Relaxed point defects in YNb2O5N (P1)

Each is one defect in a periodic cell, named by the atoms that it adds and removes. Nearby atoms may have rearranged, and its site needn't be the most stable one. Unless it was free, the lattice is the bulk crystal's, which may come from another functional.

One N vacancy (N15Nb32O80Y16, charge -2, atomic moments summing to 0.9 μB), loosely relaxed in r2SCAN:
143
Lattice="-0.1206 -11.3003 0.0096 10.4336 -5.6861 0.0119 0.0152 0.0048 14.8895" pbc="T T T"
Y 5.107 -11.397 0.013
Y 10.36 -11.413 0.026
Y 10.415 -5.755 0.041
Y 2.493 -3.115 0.037
Y 7.637 -14.413 0.067
Y 7.635 -8.756 0.057
Y 5.144 -5.823 0.079
O 4.194 -9.572 1.089
O 0.895 -7.487 1.112
O 9.4 -15.247 1.214
O 6.812 -10.572 1.224
O 1.543 -10.474 1.194
O 9.433 -9.608 1.227
O 1.639 -4.918 1.237
O 6.865 -4.935 1.226
O 6.12 -13.233 1.299
O 3.557 -12.506 1.253
O 8.792 -12.542 1.268
O 8.857 -6.918 1.264
O 4.239 -3.944 1.254
O 1.016 -1.88 1.272
O 6.169 -7.63 1.365
O 3.606 -6.973 1.401
Nb 10.03 -13.939 2.43
Nb 10.034 -8.328 2.429
Nb 2.231 -11.714 2.533
Nb 7.427 -6.227 2.52
Nb 4.789 -2.632 2.462
Nb 7.421 -11.816 2.561
Nb 4.575 -8.448 2.557
Nb 2.193 -6.243 2.587
N 8.283 -13.586 3.515
O 5.651 -12.12 3.542
N 3.251 -10.299 3.527
O 5.678 -6.578 3.542
O 0.356 -6.411 3.493
O 0.611 -0.79 3.538
N 8.42 -7.893 3.572
N 3.151 -2.166 3.553
O 5.743 -3.681 3.781
O 0.521 -3.629 3.805
N 8.282 -10.722 3.857
O 0.272 -9.379 3.854
O 5.761 -9.287 3.863
N 3.051 -5.122 3.883
N 8.286 -5.147 3.855
Nb 2.098 -8.921 4.688
Nb 7.394 -14.626 4.833
Nb 4.685 -11.003 4.902
Nb 7.487 -8.94 4.871
Nb 4.737 -5.532 4.904
Nb 9.964 -5.52 4.884
Nb 2.282 -3.282 4.864
Nb 9.95 -11.109 4.952
O 0.979 -10.339 5.957
O 3.582 -9.642 6.018
O 1.618 -7.59 5.971
O 6.22 -4.75 6.028
O 8.798 -15.343 6.081
O 6.762 -13.355 6.105
O 9.381 -12.407 6.146
O 4.115 -12.327 6.092
O 6.188 -10.399 6.053
O 8.852 -9.686 6.125
O 6.827 -7.695 6.137
O 0.98 -4.679 6.063
O 3.658 -4.028 6.095
O 1.628 -2.011 6.109
O 4.224 -6.741 6.201
O 9.463 -6.735 6.203
Y -0.063 -8.512 7.282
Y 5.207 -2.894 7.326
Y 7.622 -11.582 7.397
Y 2.378 -11.52 7.362
Y 5.117 -8.571 7.364
Y 10.391 -8.547 7.39
Y 2.45 -5.878 7.38
Y 7.662 -5.91 7.393
O 8.609 -13.424 8.593
O 3.382 -7.729 8.624
O 3.469 -2.072 8.598
N 5.978 -12.505 8.724
O 8.642 -7.752 8.652
N 6.011 -6.851 8.726
N 0.776 -6.802 8.667
N 0.858 -1.163 8.71
O 9.011 -16.155 8.842
O 3.855 -10.452 8.799
O 9.086 -10.487 8.835
N 6.508 -9.756 8.797
N 1.251 -9.719 8.77
O 3.903 -4.806 8.825
N 1.324 -4.065 8.802
N 6.564 -4.1 8.783
Nb 7.887 -14.666 9.757
Nb 0.184 -11.156 9.803
Nb 5.435 -11.193 9.81
Nb 2.692 -9.012 9.76
Nb 7.938 -9.031 9.782
Nb 0.254 -5.512 9.793
Nb 5.495 -5.53 9.81
Nb 2.77 -3.335 9.758
O 9.604 -14.982 11.088
O 7.116 -10.87 11.083
O 1.885 -10.841 11.063
O 4.422 -9.321 11.098
O 9.674 -9.337 11.106
O 1.941 -5.188 11.075
O 7.177 -5.217 11.091
O 4.474 -3.68 11.112
O 7.071 -13.688 11.327
O 1.89 -8.003 11.302
O 7.131 -8.022 11.34
O 1.945 -2.351 11.316
O 4.485 -12.193 11.375
O 9.728 -12.194 11.369
O 4.55 -6.533 11.383
O 9.796 -6.536 11.393
Nb 0.16 -8.323 12.335
Nb 5.36 -14.024 12.386
Nb 8.041 -11.856 12.425
Nb 2.79 -11.849 12.403
Nb 5.406 -8.346 12.359
Nb 2.862 -6.163 12.412
Nb 8.098 -6.202 12.429
Nb 0.217 -2.674 12.359
O 3.901 -13.309 13.545
O 9.147 -13.32 13.534
O 6.551 -12.573 13.529
O 9.199 -7.675 13.545
O 1.358 -6.878 13.47
O 1.42 -1.239 13.516
O 3.356 -10.571 13.606
O 8.595 -10.583 13.638
O 0.733 -9.597 13.567
O 5.991 -9.613 13.595
O 3.977 -7.625 13.564
O 6.611 -6.916 13.557
O 8.66 -4.935 13.65
O 6.043 -3.975 13.634
O 0.815 -3.932 13.607
O 3.43 -4.93 13.672
Y 2.434 -8.75 14.869

One N vacancy (N15Nb32O80Y16, charge -4, atomic moments summing to 0.9 μB), loosely relaxed in r2SCAN:
143
Lattice="-0.1206 -11.3003 0.0096 10.4336 -5.6861 0.0119 0.0152 0.0048 14.8895" pbc="T T T"
Y 5.212 -5.764 0.049
Y 10.423 -5.724 0.029
Y 7.668 -14.383 0.084
Y 5.112 -11.338 0.071
Y 2.49 -8.727 0.063
Y 7.639 -8.739 0.058
Y 0.003 -5.678 0.113
Y 2.479 -3.208 0.111
O 9.446 -15.213 1.21
O 6.839 -10.556 1.232
O 1.562 -10.492 1.216
O 9.405 -9.582 1.219
O 4.236 -9.523 1.203
O 0.94 -7.479 1.179
O 3.65 -6.84 1.22
O 6.907 -4.859 1.228
O 4.299 -3.936 1.239
O 6.127 -13.202 1.28
O 3.568 -12.515 1.256
O 8.805 -12.528 1.278
O 6.23 -7.526 1.272
O 8.905 -6.873 1.261
O 1.634 -4.864 1.254
O 1.008 -1.862 1.253
Nb 10.022 -8.327 2.44
Nb 10.018 -13.907 2.487
Nb 2.196 -11.767 2.501
Nb 7.491 -6.172 2.504
Nb 4.82 -2.63 2.458
Nb 7.416 -11.823 2.57
Nb 4.577 -8.162 2.558
Nb 2.276 -6.522 2.672
N 8.225 -13.611 3.513
O 5.611 -12.114 3.528
N 8.378 -7.923 3.512
O 5.763 -6.57 3.506
O 0.269 -6.383 3.475
N 3.154 -2.209 3.519
O 0.567 -0.816 3.528
N 3.07 -10.551 3.683
O 5.718 -3.717 3.776
O 0.481 -3.605 3.844
N 8.241 -10.728 3.872
O 0.298 -9.356 3.892
O 5.673 -9.285 3.879
N 2.917 -5.136 3.944
N 8.358 -5.141 3.856
Nb 2.156 -8.845 4.582
Nb 7.414 -8.956 4.812
Nb 4.627 -5.579 4.824
Nb 2.283 -3.311 4.833
Nb 7.37 -14.688 4.855
Nb 9.946 -11.099 4.95
Nb 4.668 -11.006 4.932
Nb 10.025 -5.523 4.941
O 0.926 -10.377 6.048
O 3.608 -9.601 5.981
O 1.605 -7.63 5.997
O 6.222 -4.763 5.999
O 8.781 -15.37 6.12
O 6.768 -13.369 6.099
O 9.378 -12.413 6.145
O 4.124 -12.344 6.109
O 6.172 -10.408 6.075
O 8.801 -9.696 6.12
O 6.819 -7.71 6.13
O 0.954 -4.678 6.091
O 3.647 -4.022 6.083
O 1.615 -2.025 6.107
O 9.428 -6.777 6.178
O 4.22 -6.727 6.224
Y 5.12 -8.559 7.345
Y -0.047 -8.514 7.254
Y 5.213 -2.924 7.307
Y 2.359 -11.55 7.365
Y 7.633 -11.584 7.376
Y 10.375 -8.564 7.356
Y 2.437 -5.9 7.355
Y 7.636 -5.914 7.355
O 8.613 -13.443 8.599
O 8.639 -7.772 8.644
O 3.382 -7.746 8.628
O 3.471 -2.096 8.591
N 5.972 -12.5 8.699
N 0.778 -6.81 8.671
N 6.007 -6.841 8.715
N 0.847 -1.171 8.705
O 3.84 -10.477 8.796
O 9.078 -10.519 8.844
N 1.237 -9.719 8.786
N 6.497 -9.748 8.801
O 3.887 -4.828 8.823
N 1.308 -4.06 8.807
N 6.557 -4.089 8.786
O 8.988 -16.198 8.87
Nb 7.892 -14.682 9.764
Nb 0.185 -11.162 9.804
Nb 5.44 -11.198 9.799
Nb 7.946 -9.05 9.775
Nb 2.691 -9.029 9.762
Nb 0.261 -5.522 9.798
Nb 5.492 -5.525 9.803
Nb 2.764 -3.352 9.756
O 9.629 -14.987 11.099
O 7.128 -10.874 11.081
O 1.896 -10.85 11.07
O 4.433 -9.335 11.084
O 9.689 -9.339 11.103
O 1.96 -5.196 11.064
O 7.185 -5.215 11.082
O 4.495 -3.673 11.1
O 7.071 -13.683 11.316
O 1.895 -8.005 11.3
O 7.143 -8.025 11.32
O 1.951 -2.356 11.313
O 4.487 -12.182 11.372
O 9.741 -12.193 11.376
O 4.561 -6.538 11.369
O 9.8 -6.543 11.385
Nb 5.414 -8.348 12.337
Nb 5.353 -13.995 12.383
Nb 2.798 -11.844 12.433
Nb 8.054 -11.844 12.444
Nb 0.172 -8.317 12.355
Nb 2.865 -6.18 12.416
Nb 8.109 -6.199 12.416
Nb 0.228 -2.672 12.359
O 3.875 -13.322 13.529
O 9.119 -13.349 13.509
O 6.532 -12.524 13.521
O 3.957 -7.666 13.507
O 9.189 -7.683 13.532
O 1.35 -6.852 13.476
O 6.604 -6.898 13.503
O 1.386 -1.197 13.483
O 3.368 -10.57 13.644
O 8.626 -10.582 13.646
O 0.77 -9.563 13.601
O 6.001 -9.596 13.596
O 3.461 -4.931 13.637
O 8.674 -4.936 13.644
O 0.828 -3.927 13.599
O 6.08 -3.933 13.626

One Y vacancy (N16Nb32O80Y15, charge -3), relaxed in r2SCAN:
143
Lattice="-0.1206 -11.3003 0.0096 10.4336 -5.6861 0.0119 0.0152 0.0048 14.8895" pbc="T T T"
Y 10.356 -11.431 0.029
O 9.337 -15.23 1.19
O 6.831 -10.551 1.204
O 9.425 -9.6 1.214
O 6.845 -4.896 1.208
O 1.622 -4.845 1.22
O 4.241 -3.917 1.183
O 6.116 -13.213 1.295
O 3.545 -12.519 1.264
O 8.774 -12.543 1.259
O 4.224 -9.719 1.314
O 6.221 -7.609 1.297
O 0.884 -7.416 1.334
O 8.893 -6.865 1.282
O 1.015 -1.921 1.301
O 1.406 -10.547 1.362
O 3.781 -6.704 1.408
Nb 9.965 -13.97 2.397
Nb 4.671 -8.339 2.359
Nb 9.978 -8.328 2.449
Nb 4.785 -2.664 2.429
Nb 2.158 -11.759 2.501
Nb 7.406 -11.792 2.529
Nb 2.251 -6.15 2.477
Nb 7.464 -6.143 2.514
N 8.291 -13.553 3.529
O 5.651 -12.126 3.543
N 3.026 -7.928 3.497
N 8.328 -7.909 3.524
N 3.158 -2.269 3.532
O 0.495 -6.461 3.622
O 5.75 -6.468 3.575
O 0.532 -0.852 3.569
N 8.303 -10.724 3.817
O 0.413 -9.291 3.82
O 5.674 -9.282 3.811
N 3.091 -5.083 3.843
N 8.367 -5.083 3.806
O 5.768 -3.653 3.784
O 0.502 -3.64 3.804
N 3.027 -10.738 3.877
Nb 7.396 -14.599 4.84
Nb 2.181 -8.954 4.843
Nb 7.41 -8.96 4.834
Nb 2.26 -3.305 4.847
Nb 9.944 -11.154 4.944
Nb 4.681 -11.124 4.932
Nb 4.749 -5.484 4.92
Nb 10.007 -5.504 4.923
O 6.228 -4.734 6.039
O 8.782 -15.339 6.084
O 6.759 -13.338 6.105
O 0.915 -10.386 6.051
O 6.163 -10.382 6.054
O 3.598 -9.667 6.09
O 8.818 -9.689 6.091
O 1.572 -7.691 6.131
O 6.826 -7.69 6.112
O 4.191 -6.756 6.137
O 0.976 -4.723 6.052
O 3.665 -4.018 6.084
O 1.629 -2.039 6.116
O 4.141 -12.396 6.158
O 9.374 -12.413 6.172
O 9.433 -6.76 6.151
Y 10.322 -14.233 7.39
Y 2.374 -11.56 7.413
Y 7.625 -11.55 7.416
Y 5.141 -8.562 7.377
Y 10.366 -8.58 7.384
Y 2.432 -5.913 7.401
Y 7.681 -5.904 7.404
Y 5.209 -2.915 7.381
O 8.582 -13.376 8.621
O 3.408 -7.725 8.624
O 8.643 -7.733 8.646
O 3.458 -2.083 8.623
N 5.97 -12.49 8.719
N 0.782 -6.834 8.725
N 6.033 -6.846 8.701
N 0.823 -1.168 8.708
O 9.058 -16.097 8.798
O 3.867 -10.451 8.802
O 9.113 -10.457 8.828
N 6.526 -9.753 8.793
N 1.288 -9.734 8.775
O 3.93 -4.799 8.779
N 1.33 -4.085 8.769
N 6.598 -4.102 8.793
Nb 7.908 -14.649 9.783
Nb 5.437 -11.181 9.817
Nb 0.201 -11.14 9.808
Nb 2.711 -9 9.779
Nb 7.943 -9.014 9.789
Nb 0.27 -5.52 9.826
Nb 5.496 -5.542 9.804
Nb 2.758 -3.376 9.763
O 1.906 -10.842 11.037
O 1.989 -5.199 11.037
O 9.618 -14.955 11.067
O 7.113 -10.852 11.091
O 4.439 -9.321 11.086
O 9.67 -9.33 11.106
O 7.188 -5.21 11.076
O 4.499 -3.682 11.074
O 7.072 -13.664 11.324
O 9.676 -12.18 11.332
O 1.926 -8.027 11.33
O 7.131 -8.012 11.33
O 4.534 -6.528 11.311
O 1.941 -2.377 11.304
O 4.495 -12.209 11.352
O 9.819 -6.528 11.393
Nb 5.342 -13.994 12.346
Nb 0.232 -2.67 12.348
Nb 8.048 -11.855 12.413
Nb 2.804 -11.821 12.413
Nb 0.209 -8.371 12.408
Nb 5.374 -8.323 12.382
Nb 8.113 -6.194 12.408
Nb 2.833 -6.217 12.456
O 1.219 -6.761 13.372
O 3.907 -13.314 13.533
O 9.136 -13.333 13.535
O 6.546 -12.569 13.531
O 0.662 -9.737 13.475
O 9.23 -7.649 13.549
O 4.049 -7.508 13.541
O 6.652 -6.924 13.537
O 1.45 -1.262 13.533
O 3.459 -10.605 13.552
O 8.613 -10.59 13.641
O 6.005 -9.59 13.608
O 3.383 -4.894 13.634
O 6.04 -3.96 13.588
O 0.787 -3.922 13.609
O 8.625 -4.933 13.65
Y 5.177 -5.76 14.845
Y 7.608 -14.383 14.891
Y 5.093 -11.37 14.888
Y 7.692 -8.747 14.88
Y 2.495 -3.072 14.879
Y 0.023 -0.046 14.88

One Nb vacancy (N16Nb31O80Y16, charge -5), loosely relaxed in r2SCAN:
143
Lattice="-0.1206 -11.3003 0.0096 10.4336 -5.6861 0.0119 0.0152 0.0048 14.8895" pbc="T T T"
Y 5.145 -11.391 0.043
Y 2.411 -8.746 0.041
Y 10.421 -5.785 0.042
Y 7.642 -14.392 0.058
Y 10.362 -11.395 0.096
Y 7.708 -8.742 0.067
Y 5.203 -5.7 0.07
Y 2.535 -3.075 0.113
O 9.4 -15.246 1.231
O 6.155 -13.2 1.162
O 3.596 -12.46 1.241
O 1.549 -10.512 1.165
O 6.836 -10.526 1.213
O 4.171 -9.579 1.194
O 9.457 -9.601 1.197
O 6.186 -7.543 1.241
O 8.848 -6.884 1.216
O 6.922 -4.886 1.221
O 4.348 -3.868 1.187
O 0.968 -1.895 1.245
O 8.814 -12.533 1.281
O 0.966 -7.525 1.296
O 3.638 -6.809 1.286
O 1.657 -4.862 1.26
Nb 4.752 -8.306 2.44
Nb 9.955 -13.957 2.47
Nb 4.702 -13.825 2.506
Nb 2.114 -11.817 2.525
Nb 9.963 -8.345 2.539
Nb 7.527 -6.182 2.546
Nb 7.351 -11.795 2.589
Nb 2.283 -6.098 2.606
N 3.054 -2.315 3.342
O 5.695 -12.246 3.406
O 0.358 -0.807 3.428
N 8.266 -13.555 3.508
N 3.123 -7.872 3.527
N 8.284 -7.937 3.47
O 5.72 -6.47 3.487
O 0.496 -6.418 3.53
O 5.801 -9.245 3.667
N 8.374 -10.728 3.845
N 8.375 -5.076 3.837
O 5.716 -3.685 3.831
O 0.536 -3.6 3.828
N 2.599 -10.743 3.914
O 0.363 -9.203 3.889
N 3.146 -4.996 3.898
Nb 7.374 -14.615 4.807
Nb 10.042 -11.012 4.934
Nb 7.359 -9.082 4.927
Nb 2.333 -9.034 4.904
Nb 4.779 -5.547 4.924
Nb 10.057 -5.484 4.952
Nb 2.558 -3.08 5.078
O 3.721 -13.106 5.923
O 1.34 -1.855 5.911
O 6.826 -7.627 6.042
O 6.231 -4.76 6.038
O 8.759 -15.317 6.089
O 6.791 -13.353 6.103
O 0.872 -10.315 6.14
O 6.314 -10.255 6.102
O 8.942 -9.609 6.083
O 1.521 -7.636 6.06
O 4.2 -6.879 6.084
O 1.101 -4.571 6.065
O 9.425 -12.289 6.159
O 9.359 -6.687 6.164
O 3.495 -9.688 6.253
O 3.691 -4.283 6.267
Y 2.531 -11.636 7.117
Y 10.328 -14.147 7.286
Y 7.6 -11.548 7.337
Y 5.166 -8.615 7.279
Y 10.397 -8.488 7.347
Y 2.456 -5.979 7.331
Y 5.228 -2.921 7.287
Y 7.654 -5.912 7.392
O 8.563 -13.441 8.615
N 5.923 -12.461 8.64
O 3.405 -7.793 8.599
O 8.649 -7.771 8.643
O 3.49 -2.147 8.607
N 0.943 -1.062 8.585
N 6.001 -6.853 8.688
N 0.764 -6.76 8.675
N 6.451 -9.717 8.846
N 6.525 -4.106 8.809
N 1.257 -3.99 8.844
O 8.974 -16.213 8.878
O 3.749 -10.57 8.868
O 9.029 -10.529 8.859
N 1.135 -9.565 8.903
O 3.816 -4.942 8.923
Nb 7.885 -14.716 9.764
Nb 0.222 -11.16 9.768
Nb 5.4 -11.193 9.79
Nb 2.688 -9.037 9.763
Nb 7.929 -9.049 9.781
Nb 5.483 -5.563 9.812
Nb 0.241 -5.484 9.8
Nb 2.77 -3.389 9.766
O 9.599 -14.996 11.123
O 1.897 -10.853 11.07
O 7.123 -10.879 11.074
O 9.672 -9.351 11.125
O 4.456 -9.333 11.113
O 1.929 -5.193 11.103
O 7.183 -5.231 11.08
O 4.505 -3.689 11.108
O 7.075 -13.682 11.3
O 1.901 -7.992 11.341
O 7.139 -8.029 11.33
O 9.815 -6.56 11.348
O 1.958 -2.351 11.311
O 4.497 -12.196 11.372
O 9.746 -12.203 11.373
O 4.547 -6.539 11.402
Nb 0.171 -8.323 12.337
Nb 5.367 -13.996 12.361
Nb 2.806 -11.839 12.423
Nb 8.061 -11.839 12.418
Nb 5.412 -8.342 12.378
Nb 2.855 -6.179 12.443
Nb 8.127 -6.207 12.408
Nb 0.252 -2.689 12.358
O 3.896 -13.313 13.526
O 9.144 -13.318 13.53
O 6.546 -12.525 13.475
O 3.949 -7.665 13.548
O 9.219 -7.675 13.521
O 1.355 -6.871 13.539
O 6.615 -6.88 13.507
O 1.42 -1.216 13.497
O 3.381 -10.564 13.622
O 8.638 -10.578 13.634
O 0.751 -9.575 13.591
O 6.02 -9.588 13.622
O 8.692 -4.94 13.624
O 0.845 -3.92 13.622
O 6.09 -3.942 13.595
O 3.438 -4.916 13.657

One Nb vacancy (N16Nb31O80Y16, charge -4, atomic moments summing to 0.7 μB), loosely relaxed in r2SCAN:
143
Lattice="-0.1206 -11.3003 0.0096 10.4336 -5.6861 0.0119 0.0152 0.0048 14.8895" pbc="T T T"
Y 7.65 -14.4 0.046
Y 5.144 -11.389 0.026
Y 2.412 -8.736 0.02
Y 10.405 -5.792 0.02
Y 10.358 -11.399 0.086
Y 7.71 -8.744 0.064
Y 5.201 -5.708 0.066
Y 2.531 -3.085 0.064
O 9.411 -15.25 1.229
O 6.154 -13.213 1.163
O 3.59 -12.496 1.209
O 1.56 -10.531 1.152
O 6.835 -10.533 1.205
O 4.168 -9.577 1.186
O 9.455 -9.602 1.204
O 8.852 -6.882 1.227
O 1.658 -4.862 1.247
O 6.915 -4.887 1.221
O 4.327 -3.865 1.216
O 0.969 -1.911 1.24
O 8.819 -12.539 1.283
O 0.976 -7.528 1.303
O 6.187 -7.549 1.254
O 3.64 -6.809 1.295
Nb 2.104 -11.879 2.449
Nb 4.749 -8.311 2.436
Nb 9.963 -13.962 2.468
Nb 4.738 -13.825 2.493
Nb 7.52 -6.184 2.547
Nb 7.371 -11.784 2.585
Nb 9.953 -8.352 2.551
Nb 2.285 -6.08 2.599
O 5.713 -12.246 3.4
N 3.08 -2.209 3.416
O 0.391 -0.81 3.441
N 8.289 -13.547 3.519
N 3.113 -7.865 3.545
N 8.29 -7.923 3.485
O 5.714 -6.467 3.497
O 0.508 -6.416 3.537
O 5.809 -9.243 3.655
N 2.684 -10.682 3.791
N 8.389 -10.711 3.83
N 8.374 -5.065 3.828
O 5.724 -3.676 3.823
O 0.56 -3.588 3.829
O 0.414 -9.225 3.863
N 3.154 -4.959 3.881
Nb 7.38 -14.601 4.81
Nb 10.044 -11.012 4.932
Nb 7.353 -9.082 4.935
Nb 2.311 -8.983 4.938
Nb 4.775 -5.542 4.927
Nb 10.03 -5.498 4.944
Nb 2.539 -3.084 5.128
O 3.695 -13.1 5.949
O 6.813 -7.631 6.045
O 6.227 -4.757 6.031
O 1.322 -1.872 5.957
O 8.764 -15.312 6.082
O 6.784 -13.346 6.103
O 0.888 -10.334 6.098
O 6.31 -10.259 6.093
O 8.937 -9.616 6.081
O 1.515 -7.63 6.084
O 4.181 -6.882 6.073
O 1.106 -4.577 6.065
O 9.431 -12.292 6.153
O 3.485 -9.741 6.209
O 9.348 -6.692 6.168
O 3.687 -4.282 6.283
Y 2.497 -11.643 7.188
Y 10.314 -14.162 7.307
Y 7.603 -11.545 7.339
Y 5.153 -8.624 7.278
Y 5.228 -2.913 7.297
Y 10.37 -8.509 7.381
Y 2.456 -5.965 7.365
Y 7.643 -5.911 7.397
O 8.559 -13.432 8.612
N 5.932 -12.465 8.648
O 3.399 -7.801 8.587
O 3.492 -2.143 8.625
N 0.919 -1.091 8.622
O 8.632 -7.754 8.653
N 5.987 -6.858 8.687
N 0.756 -6.775 8.689
O 9.042 -10.503 8.845
N 6.453 -9.719 8.838
N 6.527 -4.111 8.805
N 1.273 -4.013 8.835
O 8.981 -16.193 8.864
O 3.762 -10.56 8.863
N 1.156 -9.601 8.873
O 3.82 -4.939 8.932
Nb 7.879 -14.708 9.762
Nb 0.209 -11.16 9.778
Nb 5.408 -11.194 9.794
Nb 2.686 -9.039 9.762
Nb 7.921 -9.043 9.784
Nb 5.484 -5.566 9.816
Nb 0.236 -5.486 9.802
Nb 2.769 -3.39 9.777
O 9.598 -14.991 11.114
O 1.889 -10.85 11.071
O 7.126 -10.874 11.073
O 4.449 -9.333 11.113
O 9.666 -9.347 11.122
O 1.924 -5.193 11.106
O 7.184 -5.227 11.078
O 4.502 -3.691 11.112
O 7.076 -13.68 11.302
O 1.899 -7.995 11.335
O 7.134 -8.023 11.334
O 1.954 -2.352 11.315
O 4.496 -12.194 11.371
O 9.744 -12.199 11.378
O 9.808 -6.555 11.357
O 4.544 -6.541 11.403
Nb 0.169 -8.322 12.333
Nb 5.37 -13.998 12.358
Nb 2.807 -11.836 12.417
Nb 8.06 -11.835 12.42
Nb 5.409 -8.345 12.377
Nb 2.855 -6.179 12.44
Nb 8.117 -6.207 12.409
Nb 0.245 -2.687 12.354
O 3.903 -13.307 13.522
O 9.151 -13.311 13.533
O 6.553 -12.53 13.481
O 9.226 -7.663 13.531
O 1.363 -6.881 13.541
O 6.616 -6.886 13.517
O 1.43 -1.226 13.503
O 3.378 -10.561 13.619
O 8.635 -10.573 13.635
O 0.745 -9.579 13.586
O 6.018 -9.592 13.619
O 3.956 -7.657 13.554
O 8.684 -4.935 13.623
O 0.835 -3.928 13.611
O 6.083 -3.943 13.6
O 3.438 -4.916 13.657

One interstitial O atom (N16Nb32O81Y16, charge -2), relaxed in r2SCAN:
145
Lattice="-0.1206 -11.3003 0.0096 10.4336 -5.6861 0.0119 0.0152 0.0048 14.8895" pbc="T T T"
Y 7.61 -14.357 0.043
Y 10.307 -11.425 0.027
Y 7.634 -8.734 0.016
Y 5.169 -5.771 0.021
Y 2.456 -8.716 0.1
O 6.865 -10.602 1.068
O 9.353 -15.231 1.221
O 1.541 -10.509 1.215
O 9.415 -9.574 1.184
O 0.864 -7.514 1.21
O 1.599 -4.89 1.171
O 6.857 -4.888 1.227
O 4.243 -3.941 1.203
O 6.107 -13.197 1.296
O 3.56 -12.514 1.258
O 8.753 -12.49 1.308
O 4.227 -9.596 1.28
O 3.675 -6.86 1.282
O 8.873 -6.864 1.265
O 1.003 -1.899 1.266
O 6.2 -7.587 1.365
Nb 9.993 -8.344 2.448
Nb 4.797 -2.656 2.439
Nb 9.91 -13.942 2.458
Nb 2.151 -11.798 2.492
Nb 2.245 -6.151 2.504
Nb 7.455 -6.18 2.501
Nb 7.328 -11.679 2.575
Nb 4.682 -8.356 2.627
N 2.772 -7.984 3.225
O 6.115 -9.682 3.419
N 8.225 -13.518 3.512
N 8.39 -7.882 3.526
O 0.469 -6.469 3.514
N 3.12 -2.276 3.467
O 0.511 -0.825 3.502
O 5.609 -12.205 3.574
O 5.702 -6.555 3.586
N 8.463 -10.739 3.79
O 0.409 -9.258 3.806
N 3.122 -5.094 3.849
N 8.333 -5.084 3.816
O 0.55 -3.651 3.784
O 5.751 -3.698 3.789
N 2.967 -10.8 3.86
O 4.403 -8.802 4.694
Nb 7.395 -14.601 4.836
Nb 7.496 -9.026 4.779
Nb 2.285 -3.293 4.841
Nb 4.698 -10.993 4.905
Nb 2.322 -8.997 4.915
Nb 10.006 -5.465 4.885
Nb 4.777 -5.442 4.925
Nb 10.025 -11.18 4.952
O 6.216 -10.351 6.032
O 0.927 -10.329 6
O 6.886 -7.707 6.025
O 8.79 -15.326 6.08
O 6.804 -13.328 6.109
O 4.201 -12.369 6.084
O 8.882 -9.715 6.065
O 1.626 -7.66 6.071
O 9.481 -6.718 6.143
O 1.031 -4.709 6.05
O 6.246 -4.7 6.052
O 3.685 -3.977 6.077
O 1.627 -2.026 6.087
O 9.407 -12.423 6.169
O 4.213 -6.64 6.208
O 3.426 -9.898 6.41
Y 5.128 -8.526 7.192
Y -0.083 -8.536 7.332
Y 5.227 -2.857 7.329
Y 2.39 -11.61 7.397
Y 7.627 -11.567 7.392
Y 10.376 -8.558 7.366
Y 2.439 -5.899 7.429
Y 7.687 -5.922 7.371
O 8.596 -13.417 8.616
O 3.408 -7.8 8.593
O 8.617 -7.762 8.597
O 3.471 -2.123 8.594
N 5.981 -12.478 8.713
N 0.771 -6.816 8.705
N 6.003 -6.829 8.656
N 0.82 -1.197 8.735
O 9 -16.155 8.84
O 9.058 -10.483 8.827
N 1.224 -9.726 8.806
N 6.433 -9.713 8.784
O 3.871 -4.844 8.849
N 1.303 -4.077 8.788
N 6.547 -4.086 8.796
O 3.742 -10.611 8.988
Nb 7.894 -9.024 9.748
Nb 7.876 -14.672 9.768
Nb 0.172 -11.162 9.809
Nb 5.432 -11.184 9.824
Nb 2.692 -9.038 9.763
Nb 0.23 -5.509 9.8
Nb 5.492 -5.543 9.787
Nb 2.743 -3.356 9.766
O 9.594 -14.981 11.123
O 1.83 -10.841 11.12
O 7.132 -10.84 11.067
O 4.41 -9.323 11.119
O 9.657 -9.319 11.085
O 1.923 -5.188 11.071
O 7.171 -5.214 11.078
O 4.468 -3.668 11.098
O 7.058 -13.666 11.32
O 1.885 -8.006 11.317
O 7.114 -8.004 11.312
O 1.942 -2.349 11.319
O 4.489 -12.172 11.413
O 9.728 -12.195 11.378
O 4.539 -6.531 11.371
O 9.781 -6.532 11.396
Nb 5.394 -8.33 12.347
Nb 0.207 -2.672 12.339
Nb 5.342 -14 12.362
Nb 2.788 -11.818 12.431
Nb 8.038 -11.842 12.413
Nb 0.174 -8.326 12.359
Nb 2.844 -6.175 12.411
Nb 8.096 -6.183 12.422
O 6.555 -12.559 13.526
O 9.206 -7.645 13.547
O 1.355 -6.867 13.503
O 6.62 -6.911 13.545
O 1.422 -1.24 13.525
O 3.9 -13.294 13.553
O 9.155 -13.287 13.555
O 8.596 -10.554 13.6
O 0.748 -9.561 13.629
O 5.967 -9.595 13.592
O 3.959 -7.628 13.552
O 3.426 -4.91 13.629
O 8.655 -4.91 13.641
O 0.789 -3.934 13.58
O 6.051 -3.944 13.613
O 3.338 -10.551 13.663
Y 5.114 -11.393 14.887
Y 10.416 -5.744 14.895
Y 2.489 -3.105 14.886
